Relaxed point defects in AlSCl7 (Pc)

Each is one defect in a periodic cell, named by the atoms that it adds and removes. Nearby atoms may have rearranged, and its site needn't be the most stable one. Unless it was free, the lattice is the bulk crystal's, which may come from another functional.

One interstitial Al atom (Al9Cl56S8, charge +3), loosely relaxed in r2SCAN+rVV10:
73
Lattice="-3.7464 0 -12.0602 13.0982 0 0.1814 6.5491 -12.4732 0.0907" pbc="T T T"
Al 2.48 -0.012 -11.928
Al 2.814 -12.28 -11.804
Cl 9.157 -2.01 -11.684
Al 9.866 -6.584 -11.47
Cl 12.913 -9.505 -10.919
Cl 6.195 -8.694 -10.81
Cl -0.692 -2.559 -10.829
Cl 5.998 -2.612 -10.724
Cl 11.92 -6.417 -10.636
S 11.284 -10.426 -10.285
S 4.637 -9.691 -10.044
Cl 2.056 -5.444 -10.03
S 4.433 -3.67 -10.019
Cl 8.688 -11.657 -9.905
S 10.704 -3.075 -9.823
Cl 15.323 -11.52 -9.718
Cl 9.009 -6.001 -9.498
Cl 12.017 -11.66 -8.934
Cl 5.38 -5.041 -8.916
Cl 5.524 -10.976 -8.805
Cl 3.826 -8.389 -8.778
Cl 10.473 -8.842 -8.559
Cl 3.694 -2.457 -8.618
Cl 10.198 -1.712 -8.515
Al 11.055 -6.632 -8.444
Cl 11.635 -4.366 -8.143
Cl 13.139 -7.201 -7.614
Cl 0.183 -0.863 -7.534
Cl 6.753 -7.26 -7.376
Cl 6.772 -1.122 -7.423
Cl 3.233 -6.642 -6.431
Cl 10.116 -6.678 -6.307
Cl 7.899 -4.067 -6.274
Cl 3.44 -0.474 -6.257
Cl 0.917 -4.083 -6.211
Cl 13.909 -10.345 -6.094
Cl 9.902 -0.206 -6.089
Cl 7.781 -10.285 -5.986
Al 7.878 -6.158 -5.974
Al 7.909 -12.431 -5.904
Al 14.281 -6.18 -5.915
Al 14.304 -12.434 -5.83
Cl 4.893 -9.635 -4.903
Cl 4.64 -3.646 -4.719
Cl 11.278 -9.89 -4.582
Cl 11.277 -3.462 -4.625
Cl 13.585 -7.062 -4.126
S 3.07 -2.575 -4.094
Cl 0.701 -0.683 -4.085
S 16.295 -8.839 -4.047
Cl 7.449 -6.759 -3.993
S 9.645 -2.51 -3.956
Cl 7.178 -0.677 -3.984
S 9.703 -8.923 -3.849
Cl 3.873 -7.452 -2.952
Cl 3.921 -1.274 -2.861
Cl 15.547 -10.229 -2.831
Cl 2.132 -3.818 -2.833
Cl 8.848 -3.808 -2.674
Cl 10.481 -1.18 -2.723
Cl 8.84 -10.185 -2.596
Cl 10.555 -7.621 -2.594
Cl 5.001 -5.273 -1.35
Cl 11.837 -11.438 -1.343
Cl 18.428 -11.534 -1.117
Cl 13.095 -5.156 -0.833
Cl 8.387 -5.648 -0.282
Cl 8.641 -11.95 -0.074
Cl 14.991 -12.075 -0.042
Cl 13.228 -8.555 0.008
Cl 6.205 -8.321 -0.048
Al 6.323 -6.179 0.067
Cl 6.014 -2.121 0.063

One interstitial Al atom (Al9Cl56S8, charge +2, atomic moments summing to 0.7 μB), loosely relaxed in r2SCAN+rVV10:
73
Lattice="-3.7464 0 -12.0602 13.0982 0 0.1814 6.5491 -12.4732 0.0907" pbc="T T T"
Al 2.661 -0.047 -11.951
Al 9.882 -6.561 -11.36
Cl -0.413 -2.662 -10.948
Cl 12.908 -9.384 -10.799
Cl 6.183 -8.754 -10.845
Cl 6.048 -2.636 -10.689
Cl 11.902 -6.342 -10.493
S 10.803 -2.949 -10.31
S 11.294 -10.332 -10.168
S 4.606 -9.766 -10.124
Cl 2.075 -5.453 -10
S 4.465 -3.65 -9.977
Cl 8.74 -11.75 -9.925
Cl 15.221 -11.494 -9.943
Cl 8.905 -6.147 -9.436
Cl 10.301 -1.628 -8.977
Cl 12.048 -11.626 -8.875
Cl 5.491 -11.072 -8.899
Cl 3.795 -8.492 -8.826
Cl 5.374 -5.014 -8.825
Cl 3.711 -2.409 -8.61
Cl 10.511 -8.882 -8.514
Al 11.026 -6.504 -8.29
Cl 11.324 -4.454 -7.814
Cl 13.102 -7.26 -7.505
Cl 0.184 -0.854 -7.517
Cl 6.799 -1.161 -7.445
Cl 6.591 -7.266 -7.241
Cl 3.194 -6.747 -6.432
Cl 1.094 -4.027 -6.258
Cl 9.955 -6.966 -6.215
Cl 3.441 -0.448 -6.244
Cl 9.944 -0.326 -6.175
Cl 13.988 -10.399 -6.056
Cl 7.88 -4.159 -6.108
Al 7.903 -12.429 -5.885
Cl 7.739 -10.287 -5.917
Al 14.27 -6.134 -5.93
Al 7.825 -0.03 -5.947
Al 7.808 -6.251 -5.841
Cl 4.671 -9.702 -4.87
Cl 4.667 -3.662 -4.745
Cl 11.298 -9.923 -4.543
Cl 11.414 -3.379 -4.544
Cl 13.557 -6.894 -4.078
S 3.101 -2.592 -4.102
Cl 0.744 -0.716 -4.06
S 16.134 -8.804 -3.996
S 9.745 -2.453 -3.95
Cl 7.221 -0.739 -4.013
Cl 7.405 -6.854 -3.85
S 9.707 -8.985 -3.789
Cl 3.826 -7.446 -2.927
Cl 3.978 -1.31 -2.86
Cl 2.17 -3.834 -2.834
Cl 10.496 -0.981 -2.838
Cl 15.349 -10.127 -2.731
Cl 9.021 -3.704 -2.562
Cl 8.907 -10.276 -2.52
Cl 10.555 -7.666 -2.547
Cl 18.417 -11.153 -1.373
Cl 11.898 -11.497 -1.317
Cl 5.039 -5.247 -1.337
Cl 13.163 -5.093 -0.712
Cl 8.48 -12.094 -0.2
Cl 8.43 -5.601 -0.246
Cl 12.365 -1.831 -0.103
Cl 15.117 -12.033 -0.047
Cl 13.305 -8.518 0.014
Cl 6.258 -8.27 -0.048
Cl 6.288 -2.164 -0.025
Al 19.438 -12.227 0.149
Al 6.362 -6.135 0.089

One interstitial S atom (Al8Cl56S9, charge +4), loosely relaxed in r2SCAN+rVV10:
73
Lattice="-3.7464 0 -12.0602 13.0982 0 0.1814 6.5491 -12.4732 0.0907" pbc="T T T"
Cl 9.083 -2.239 -11.788
Al 9.342 -0.1 -11.771
Cl 9.123 -8.197 -11.665
S 1.96 -3.332 -11.44
Cl 6.065 -8.962 -10.675
Cl 6.368 -2.793 -10.587
Cl 12.732 -8.911 -10.472
Cl 1.994 -5.632 -10.192
Cl 0.756 -2.531 -10.101
Cl 8.502 -11.775 -10.02
S 4.447 -9.919 -9.994
Cl 15.149 -11.788 -9.82
Cl 8.949 -5.215 -9.783
S 4.752 -3.684 -9.832
S 11.155 -9.859 -9.713
S 10.563 -3.914 -9.517
Cl 5.234 -11.253 -8.766
Cl 3.658 -8.599 -8.715
Cl 5.516 -5.147 -8.703
Cl 11.984 -11.272 -8.6
Cl 11.78 -5.091 -8.468
Cl 4.026 -2.405 -8.489
Cl 10.42 -8.62 -8.335
Cl 9.896 -2.608 -8.215
Cl 0.046 -1.17 -7.602
Cl 6.831 -7.256 -7.402
Cl 13.391 -7.191 -7.351
Cl 6.844 -1.001 -7.337
Cl 3.284 -0.478 -6.428
Cl 7.504 -10.399 -6.201
Cl 3.457 -6.728 -6.137
Cl 1.163 -4.113 -6.117
Al 1.197 -0.033 -6.143
Cl 9.923 -6.685 -5.967
Cl 7.578 -4.11 -5.953
Cl 10.034 -0.477 -6.047
Cl 14.214 -10.357 -5.829
Al 7.825 -6.228 -5.793
Al 14.469 -6.243 -5.752
Al 14.493 -12.471 -5.696
Cl 4.731 -3.39 -4.77
Cl 11.107 -9.876 -4.697
Cl 4.757 -9.753 -4.71
Cl 11.378 -3.609 -4.63
Cl 0.507 -0.767 -4.253
S 3.049 -2.493 -4.18
S 9.539 -8.925 -3.923
Cl 13.718 -6.976 -3.882
Cl 7.073 -6.948 -3.902
S 9.761 -2.688 -3.913
Cl 7.292 -0.79 -3.9
S 16.209 -8.88 -3.824
Cl 3.758 -0.95 -3.128
Cl 3.85 -7.494 -2.774
Cl 8.703 -10.262 -2.707
Cl 2.395 -3.688 -2.714
Cl 10.561 -1.368 -2.656
Cl 10.4 -7.673 -2.639
Cl 8.992 -4.035 -2.647
Cl 15.515 -10.214 -2.512
Cl 11.959 -11.082 -1.516
Cl 5.642 -5.086 -1.45
Cl 11.957 -5.175 -1.251
Cl 18.524 -11.634 -1.186
Cl 5.821 -1.757 -0.807
Cl 6.236 -8.453 -0.227
Al 13.311 -6.212 -0.08
Cl 8.634 -12.166 -0.032
Cl 15.074 -12.15 -0.034
Al 6.654 -6.412 0.013
Cl 8.704 -5.873 -0.028
Al 12.972 -11.976 0.079
Cl 15.315 -5.592 0.064

One interstitial S atom (Al8Cl56S9, charge +2), loosely relaxed in r2SCAN+rVV10:
73
Lattice="-3.7464 0 -12.0602 13.0982 0 0.1814 6.5491 -12.4732 0.0907" pbc="T T T"
Al 2.794 -12.405 -11.896
Cl 9.371 -2.098 -11.86
Al 9.217 -12.242 -11.759
Cl 2.088 -1.972 -11.654
Cl 6.026 -8.74 -10.732
Cl 6.389 -2.815 -10.657
Cl 12.95 -8.93 -10.549
Cl -0.867 -1.852 -10.466
Cl 2.178 -5.379 -10.06
S 4.436 -9.717 -10.01
S 4.737 -3.761 -10.03
Cl 8.672 -11.392 -9.869
S 11.311 -9.829 -9.851
Cl 15.285 -11.778 -9.761
Cl 8.821 -5.654 -9.848
S 10.608 -3.888 -9.636
S 0.896 -1.846 -9.598
Cl 5.504 -5.179 -8.858
Cl 5.313 -11.006 -8.764
Cl 3.668 -8.449 -8.68
Cl 12.072 -11.221 -8.647
Cl 11.958 -4.866 -8.596
Cl 4.036 -2.475 -8.634
Cl 10.562 -8.525 -8.539
Cl 9.689 -2.764 -8.314
Cl 6.845 -7.338 -7.501
Cl -0.001 -1.279 -7.475
Cl 13.454 -7.151 -7.325
Cl 6.804 -1.01 -7.318
Cl 3.35 -0.581 -6.42
Cl 7.559 -10.483 -6.274
Cl 10 -6.623 -6.205
Cl 3.556 -6.717 -6.106
Cl 1.266 -4.103 -6.082
Cl 10.026 -0.508 -6.058
Cl 7.538 -4.205 -6.006
Al 1.325 -0.062 -6.047
Cl 14.287 -10.366 -5.864
Al 7.879 -6.32 -5.922
Al 1.464 -6.242 -5.927
Al 7.936 -0.019 -5.797
Cl 11.443 -9.752 -4.681
Cl 4.769 -3.565 -4.72
Cl 4.747 -9.862 -4.635
Cl 11.281 -3.658 -4.602
Cl 0.593 -0.779 -4.2
S 9.79 -8.811 -4.044
Cl 7.285 -7.103 -4.023
S 3.145 -2.629 -4.048
S 9.682 -2.663 -3.912
Cl 7.302 -0.748 -3.881
S 16.259 -8.862 -3.761
Cl 13.853 -6.925 -3.842
Cl 3.948 -1.215 -2.879
Cl 8.97 -10.128 -2.787
Cl 10.553 -7.474 -2.784
Cl 4.013 -7.521 -2.736
Cl 2.393 -3.881 -2.698
Cl 10.537 -1.349 -2.678
Cl 8.884 -3.961 -2.62
Cl 15.457 -10.138 -2.45
Cl 5.446 -5.158 -1.448
Cl 11.896 -11.416 -1.311
Cl 18.389 -11.584 -1.163
Cl 11.96 -5.19 -1.212
Cl 8.575 -11.756 -0.168
Cl 8.635 -5.78 -0.156
Cl 15.058 -12.248 0.033
Cl 6.283 -8.297 -0.019
Cl 12.995 -8.346 0.045
Al 6.525 -6.165 0.085
Al 13.2 -6.243 0.128
Cl 15.243 -5.602 0.109

One interstitial S atom (Al8Cl56S9, charge +3, atomic moments summing to 0.8 μB), loosely relaxed in r2SCAN+rVV10:
73
Lattice="-3.7464 0 -12.0602 13.0982 0 0.1814 6.5491 -12.4732 0.0907" pbc="T T T"
Cl 9.073 -8.286 -11.756
Cl 9.44 -2.116 -11.783
Cl 2.293 -1.985 -11.838
Al 15.893 -12.424 -11.686
Cl 5.917 -8.7 -10.754
Cl 6.354 -2.77 -10.713
Cl -0.647 -1.793 -10.65
Cl 12.868 -8.952 -10.494
Cl 2.073 -5.214 -10.091
S 4.348 -9.678 -9.992
S 4.709 -3.695 -10.048
Cl 8.586 -11.577 -9.932
Cl 15.243 -11.775 -9.757
S 11.276 -9.864 -9.727
Cl 8.939 -5.443 -9.671
S 1.066 -1.785 -9.712
S 10.533 -4.058 -9.482
Cl 5.478 -5.131 -8.903
Cl 5.249 -10.957 -8.749
Cl 3.589 -8.394 -8.676
Cl 12.055 -11.307 -8.609
Cl 4.029 -2.403 -8.639
Cl 11.864 -5.143 -8.494
Cl 10.546 -8.587 -8.372
Cl 9.86 -2.793 -8.139
Cl 0.152 -1.283 -7.673
Cl 6.92 -7.3 -7.624
Cl 13.513 -7.174 -7.309
Cl 6.812 -1.062 -7.32
Cl 7.603 -10.455 -6.368
Cl 3.443 -0.537 -6.374
Cl 3.58 -6.685 -6.066
Cl 9.985 -6.663 -6.128
Cl 1.264 -4.087 -6.113
Cl 10.044 -0.572 -6.128
Al 1.417 -0.01 -6.091
Cl 7.535 -4.233 -6.003
Cl 14.305 -10.403 -5.865
Al 7.851 -6.351 -5.933
Al 1.49 -6.214 -5.903
Al 7.951 -0.056 -5.817
Cl 4.722 -9.891 -4.661
Cl 11.441 -9.745 -4.652
Cl 4.803 -3.529 -4.71
Cl 11.304 -3.721 -4.568
Cl 0.513 -0.809 -4.373
Cl 7.206 -7.198 -4.087
S 9.767 -8.845 -4.022
S 3.166 -2.621 -4.049
S 9.702 -2.707 -3.912
Cl 7.344 -0.785 -3.891
S 16.256 -8.879 -3.769
Cl 13.838 -6.892 -3.829
Cl 3.927 -1.197 -2.866
Cl 8.929 -10.186 -2.806
Cl 4.015 -7.538 -2.754
Cl 10.469 -7.499 -2.739
Cl 2.386 -3.876 -2.724
Cl 10.552 -1.386 -2.68
Cl 8.865 -3.983 -2.628
Cl 15.446 -10.148 -2.459
Cl 5.4 -5.108 -1.501
Cl 11.95 -11.344 -1.36
Cl 18.43 -11.633 -1.183
Cl 11.913 -5.12 -1.112
Cl 8.57 -11.733 -0.133
Cl 8.553 -5.726 -0.131
Cl 6.155 -8.211 0.048
Al 13.23 -6.25 0.031
Cl 15.137 -12.108 0.051
Al 6.432 -6.082 0.077
Cl 15.249 -5.67 0.126
Al 13.043 -12.262 0.173

One interstitial S atom (Al8Cl56S9, charge +1, atomic moments summing to 0.8 μB), loosely relaxed in r2SCAN+rVV10:
73
Lattice="-3.7464 0 -12.0602 13.0982 0 0.1814 6.5491 -12.4732 0.0907" pbc="T T T"
Al 2.822 -6.141 -11.955
Al 15.808 -12.363 -11.769
Al 9.259 -12.183 -11.736
Cl 2.349 -1.943 -11.553
Cl 12.974 -8.855 -10.61
Cl 6.005 -8.666 -10.633
Cl 6.428 -2.849 -10.564
Cl -0.617 -1.645 -10.523
Cl 8.443 -6.049 -10.137
S 4.424 -9.722 -10.007
Cl 2.194 -5.423 -10.032
Cl 8.685 -11.218 -9.922
S 11.313 -9.73 -9.929
S 4.772 -3.78 -9.925
Cl 15.234 -11.697 -9.812
S 10.546 -3.838 -9.659
S 1.083 -1.88 -9.541
Cl 5.296 -11.032 -8.781
Cl 5.499 -5.221 -8.764
Cl 12.043 -11.089 -8.655
Cl 3.582 -8.507 -8.668
Cl 10.529 -8.387 -8.691
Cl 11.901 -4.803 -8.603
Cl 4.096 -2.494 -8.513
Cl 9.644 -2.667 -8.352
Cl 0.034 -1.37 -7.429
Cl 6.745 -7.393 -7.339
Cl 13.44 -7.227 -7.303
Cl 6.829 -0.93 -7.325
Cl 3.35 -0.608 -6.329
Cl 7.524 -10.562 -6.24
Cl 9.955 -6.614 -6.206
Cl 3.539 -6.729 -6.105
Cl 1.204 -4.177 -5.996
Cl 7.486 -4.206 -5.957
Cl 10.048 -0.44 -5.989
Al 1.295 -0.148 -6.011
Al 7.848 -6.315 -5.86
Cl 14.304 -10.327 -5.835
Al 14.502 -12.454 -5.688
Al 14.534 -6.314 -5.729
Cl 4.816 -9.825 -4.659
Cl 11.409 -9.777 -4.731
Cl 4.745 -3.63 -4.678
Cl 11.296 -3.597 -4.614
S 9.775 -8.818 -4.066
Cl 0.602 -0.821 -4.126
S 3.117 -2.712 -3.976
Cl 7.324 -7.069 -3.921
S 9.688 -2.632 -3.907
Cl 7.274 -0.734 -3.887
S 16.302 -8.86 -3.781
Cl 13.889 -7.054 -3.827
Cl 8.978 -10.12 -2.776
Cl 10.597 -7.476 -2.837
Cl 3.928 -1.306 -2.804
Cl 4.032 -7.527 -2.726
Cl 10.521 -1.306 -2.669
Cl 2.389 -3.973 -2.619
Cl 8.921 -3.946 -2.611
Cl 15.506 -10.161 -2.496
Cl 12.018 -5.283 -1.423
Cl 5.469 -5.139 -1.414
Cl 11.86 -11.52 -1.317
Cl 18.343 -11.477 -1.216
Cl 13.249 -8.462 -0.324
Cl 8.49 -11.731 -0.233
Cl 8.675 -5.73 -0.126
Cl 15.103 -12.096 0.016
Cl 6.353 -8.276 -0.047
Al 13.146 -6.363 0.031
Cl 15.169 -5.618 0.121
Cl 12.927 -2.038 0.115

Cl in place of one Al atom (Al7Cl57S8, charge -2), loosely relaxed in r2SCAN+rVV10:
72
Lattice="-3.7464 0 -12.0602 13.0982 0 0.1814 6.5491 -12.4732 0.0907" pbc="T T T"
Al 2.709 -6.143 -11.965
Al 2.851 -0.015 -11.943
Cl 9.145 -2.463 -11.703
Cl 14.826 -11.529 -11.485
Cl -0.848 -2.379 -10.965
Cl 6.037 -8.838 -10.776
Cl 6.6 -2.915 -10.701
Cl 12.714 -8.838 -10.562
S 4.472 -10 -10.126
Cl 2.13 -5.35 -10.071
S 4.799 -3.677 -10.059
S 10.758 -3.501 -10.035
Cl 8.733 -11.769 -9.943
S 11.121 -9.848 -9.884
Cl 8.676 -5.757 -9.92
Cl 15.347 -11.503 -9.268
Cl 5.467 -11.233 -8.895
Cl 5.412 -5.124 -8.825
Cl 4.059 -2.333 -8.769
Cl 11.987 -11.197 -8.686
Cl 3.779 -8.651 -8.674
Cl 11.943 -4.671 -8.712
Cl 9.962 -2.333 -8.619
Cl 10.332 -8.591 -8.539
Cl 0.197 -1.073 -7.485
Cl 6.775 -1.008 -7.354
Cl 6.757 -7.384 -7.343
Cl 13.411 -7.216 -7.286
Cl 3.426 -0.549 -6.236
Cl 3.508 -6.703 -6.083
Cl 9.954 -6.745 -6.081
Cl 10.005 -0.431 -6.114
Cl 7.571 -4.234 -5.983
Cl 1.232 -4.11 -6.046
Al 1.326 -0.127 -5.954
Cl 7.623 -10.475 -5.876
Al 7.916 -0.007 -5.858
Cl 14.189 -10.36 -5.844
Al 7.858 -6.359 -5.837
Al 14.506 -6.246 -5.76
Cl 4.654 -9.813 -4.725
Cl 4.792 -3.576 -4.653
Cl 11.352 -3.577 -4.633
Cl 11.217 -9.968 -4.529
S 3.165 -2.596 -3.981
Cl 0.77 -0.882 -4.023
Cl 7.293 -0.781 -3.955
Cl 7.222 -7.034 -3.904
S 9.73 -2.619 -3.949
S 16.169 -8.825 -3.808
Cl 13.821 -6.932 -3.838
S 9.638 -9.012 -3.74
Cl 3.951 -7.513 -2.76
Cl 4.009 -1.223 -2.788
Cl 10.598 -1.15 -2.796
Cl 10.542 -7.565 -2.7
Cl 2.385 -3.852 -2.632
Cl 8.981 -3.885 -2.592
Cl 15.333 -10.084 -2.502
Cl 9.097 -10.244 -2.135
Cl 18.291 -11.472 -1.667
Cl 5.349 -5.188 -1.466
Cl 12.109 -11.511 -1.372
Cl 11.881 -5.369 -1.316
Cl 8.559 -5.785 -0.215
Cl 15.232 -11.996 0.036
Cl 8.773 -11.693 -0.026
Cl 13.037 -8.424 -0.014
Cl 6.158 -8.256 0
Cl 15.146 -5.687 -0.036
Cl 6.395 -2.134 -0.034
Al 13.09 -6.289 0.178

Cl in place of one Al atom (Al7Cl57S8, charge -1, atomic moments summing to 0.8 μB), loosely relaxed in r2SCAN+rVV10:
72
Lattice="-3.7464 0 -12.0602 13.0982 0 0.1814 6.5491 -12.4732 0.0907" pbc="T T T"
Al 9.338 -6.312 -11.862
Al 2.708 -6.117 -11.938
Al 2.794 -0.017 -11.916
Cl 9.136 -2.468 -11.714
Cl 15.083 -11.516 -11.606
Cl -0.828 -2.425 -10.936
Cl 6.062 -8.878 -10.743
Cl 6.606 -2.893 -10.698
Cl 12.723 -8.87 -10.574
S 4.466 -9.9 -9.989
Cl 2.124 -5.331 -10.045
S 4.801 -3.645 -10.044
S 10.762 -3.528 -10.006
Cl 8.772 -11.814 -9.87
S 11.123 -9.868 -9.88
Cl 8.671 -5.758 -9.907
Cl 15.351 -11.503 -9.302
Cl 5.449 -11.216 -8.84
Cl 5.421 -5.069 -8.788
Cl 4.065 -2.29 -8.768
Cl 11.995 -11.222 -8.688
Cl 11.911 -4.712 -8.696
Cl 3.816 -8.584 -8.599
Cl 9.955 -2.351 -8.603
Cl 10.353 -8.603 -8.542
Cl 0.195 -1.045 -7.529
Cl 6.779 -7.344 -7.313
Cl 13.392 -7.26 -7.318
Cl 6.798 -1.005 -7.296
Cl 3.481 -6.685 -6.157
Cl 3.433 -0.539 -6.233
Cl 10.006 -6.781 -6.068
Cl 1.158 -4.132 -6.078
Cl 7.672 -4.213 -5.95
Cl 10.014 -0.456 -6.033
Al 1.333 -0.112 -5.993
Cl 7.656 -10.452 -5.926
Cl 14.22 -10.36 -5.823
Al 7.914 -6.342 -5.819
Al 14.468 -6.261 -5.796
Al 7.926 -0.009 -5.788
Cl 4.72 -9.755 -4.763
Cl 4.782 -3.594 -4.674
Cl 11.288 -3.635 -4.672
Cl 11.271 -9.937 -4.533
Cl 0.734 -0.883 -4.08
S 3.145 -2.636 -4.009
S 9.676 -8.925 -3.856
Cl 7.3 -7.03 -3.878
Cl 13.829 -6.964 -3.863
S 9.702 -2.669 -3.922
Cl 7.294 -0.731 -3.865
S 16.221 -8.779 -3.846
Cl 3.995 -7.442 -2.819
Cl 3.968 -1.268 -2.795
Cl 10.568 -7.555 -2.694
Cl 2.364 -3.901 -2.674
Cl 10.591 -1.319 -2.737
Cl 8.969 -3.954 -2.573
Cl 8.91 -10.155 -2.457
Cl 15.449 -10.049 -2.505
Cl 5.397 -11.4 -1.884
Cl 5.359 -5.178 -1.452
Cl 11.872 -5.405 -1.307
Cl 11.793 -11.545 -1.183
Cl 8.563 -5.787 -0.183
Cl 15.153 -11.922 -0.077
Cl 8.399 -11.787 -0.101
Cl 13.011 -8.45 0.015
Cl 6.169 -8.24 0.047
Cl 15.138 -5.708 -0.027
Cl 6.423 -2.135 -0.042

Cl in place of one S atom (Al8Cl57S7, charge +1), loosely relaxed in r2SCAN+rVV10:
72
Lattice="-3.7464 0 -12.0602 13.0982 0 0.1814 6.5491 -12.4732 0.0907" pbc="T T T"
Al 2.591 -6.192 -11.934
Al 2.814 -12.39 -11.838
Cl 8.683 -8.309 -11.771
Al 9.089 -6.137 -11.75
Cl -0.422 -2.677 -10.794
Cl 6.191 -2.724 -10.786
Cl 6.496 -8.883 -10.746
Cl 12.699 -8.969 -10.586
S 4.558 -3.658 -10.09
Cl 4.597 -9.642 -10.005
Cl 2.074 -5.358 -10.02
Cl 8.701 -11.838 -9.936
S 11.103 -9.938 -9.871
S 11.061 -3.656 -9.931
Cl 8.613 -5.389 -9.819
Cl 15.325 -11.683 -9.727
Cl 11.911 -5.053 -8.785
Cl 5.369 -4.98 -8.834
Cl 3.804 -2.315 -8.81
Cl 11.967 -11.29 -8.686
Cl 10.317 -8.657 -8.545
Cl 10.313 -2.419 -8.548
Cl 5.696 -11.841 -8.434
Cl 3.921 -8.409 -8.436
Cl 13.28 -7.306 -7.456
Cl 0.12 -0.843 -7.547
Cl 6.827 -7.157 -7.371
Cl 6.742 -1.033 -7.351
Cl 3.419 -6.896 -6.407
Cl 1.286 -4.14 -6.351
Cl 3.377 -0.479 -6.294
Cl 10.035 -6.71 -6.081
Cl 7.673 -10.237 -6.018
Al 14.413 -6.282 -5.993
Cl 9.974 -0.601 -6.035
Cl 7.716 -4.096 -5.898
Cl 14.25 -10.422 -5.838
Al 7.947 -6.227 -5.822
Al 7.884 -0.082 -5.822
Al 7.991 -12.284 -5.732
Cl 4.755 -3.612 -4.676
Cl 4.694 -9.887 -4.644
Cl 11.358 -9.77 -4.56
Cl 11.217 -3.7 -4.471
Cl 0.56 -0.757 -4.173
Cl 13.819 -6.846 -4.017
S 3.128 -2.671 -4.004
S 9.74 -8.79 -3.882
Cl 7.31 -6.985 -3.915
Cl 7.256 -0.794 -3.895
S 16.202 -8.889 -3.785
S 9.634 -2.644 -3.807
Cl 3.962 -7.463 -2.858
Cl 3.914 -1.294 -2.796
Cl 10.567 -7.413 -2.705
Cl 2.286 -3.949 -2.736
Cl 10.525 -1.313 -2.608
Cl 8.979 -10.06 -2.528
Cl 8.809 -3.882 -2.477
Cl 15.467 -10.108 -2.388
Cl 5.222 -5.211 -1.418
Cl 11.929 -11.474 -1.332
Cl 18.499 -11.502 -1.155
Cl 11.761 -5.164 -1.235
Cl 14.936 -5.992 -0.071
Cl 8.453 -5.854 -0.145
Cl 6.247 -2.151 -0.09
Cl 15.139 -12.032 -0.04
Cl 8.644 -11.899 -0.033
Cl 5.979 -8.287 0.039
Al 6.496 -0.032 0.074
Cl 12.918 -2.063 0.167

Cl in place of one S atom (Al8Cl57S7, charge -1), loosely relaxed in r2SCAN+rVV10:
72
Lattice="-3.7464 0 -12.0602 13.0982 0 0.1814 6.5491 -12.4732 0.0907" pbc="T T T"
Al 9.42 -6.294 -11.867
Cl 6.453 -9.01 -11.058
Cl 6.243 -2.754 -10.714
Cl -0.536 -2.567 -10.72
Cl 12.866 -8.969 -10.549
Cl 2.091 -5.389 -10.066
S 4.589 -3.697 -10.062
Cl 15.166 -12.037 -9.901
Cl 8.782 -11.791 -9.949
S 11.215 -9.913 -9.908
Cl 8.758 -5.713 -9.909
S 11.006 -3.633 -9.867
Cl 4.717 -9.299 -9.606
Cl 5.385 -5.079 -8.853
Cl 12.005 -11.282 -8.684
Cl 5.556 -10.992 -8.661
Cl 11.928 -4.946 -8.659
Cl 3.838 -2.391 -8.737
Cl 10.426 -8.619 -8.599
Cl 10.167 -2.397 -8.537
Cl 2.903 -9.135 -8.262
Cl 0.045 -0.668 -7.6
Cl 6.668 -7.271 -7.346
Cl 6.7 -1.081 -7.263
Cl 13.331 -7.117 -7.244
Cl 3.343 -0.467 -6.339
Cl 9.926 -6.795 -6.078
Cl 1.066 -3.992 -6.064
Cl 3.457 -6.476 -6.031
Cl 9.913 -0.436 -6.038
Al 7.844 -12.378 -5.919
Cl 7.738 -10.249 -5.882
Cl 7.641 -4.19 -5.946
Al 7.837 -6.328 -5.835
Al 7.815 -0.066 -5.756
Cl 13.991 -10.435 -5.71
Al 14.45 -6.124 -5.728
Cl 4.743 -9.655 -4.787
Cl 4.764 -3.465 -4.75
Cl 11.28 -3.607 -4.608
Cl 11.258 -9.856 -4.517
Cl 0.646 -0.745 -4.154
S 3.142 -2.514 -4.061
Cl 7.233 -7.007 -3.891
S 9.672 -2.636 -3.892
S 9.648 -8.904 -3.778
S 16.228 -8.756 -3.845
Cl 13.765 -6.862 -3.832
Cl 7.273 -0.846 -3.824
Cl 3.971 -1.13 -2.877
Cl 3.952 -7.42 -2.79
Cl 2.394 -3.786 -2.713
Cl 10.541 -1.274 -2.705
Cl 10.516 -7.556 -2.59
Cl 15.542 -10.104 -2.528
Cl 8.935 -3.925 -2.547
Cl 8.922 -10.196 -2.436
Cl 5.349 -5.157 -1.462
Cl 18.5 -11.587 -1.271
Cl 11.97 -11.48 -1.333
Cl 11.897 -5.351 -1.24
Cl 8.602 -12.121 -0.165
Cl 8.531 -5.776 -0.168
Cl 15.212 -11.998 -0.082
Cl 13.308 -8.4 -0.1
Cl 6.36 -2.118 -0.07
Cl 6.141 -8.278 -0.037
Cl 15.2 -5.57 -0.026
Cl 12.881 -2.269 -0.045
Al 6.425 -6.172 0.082
Al 13.119 -12.463 0.172
Al 13.082 -0.124 0.163
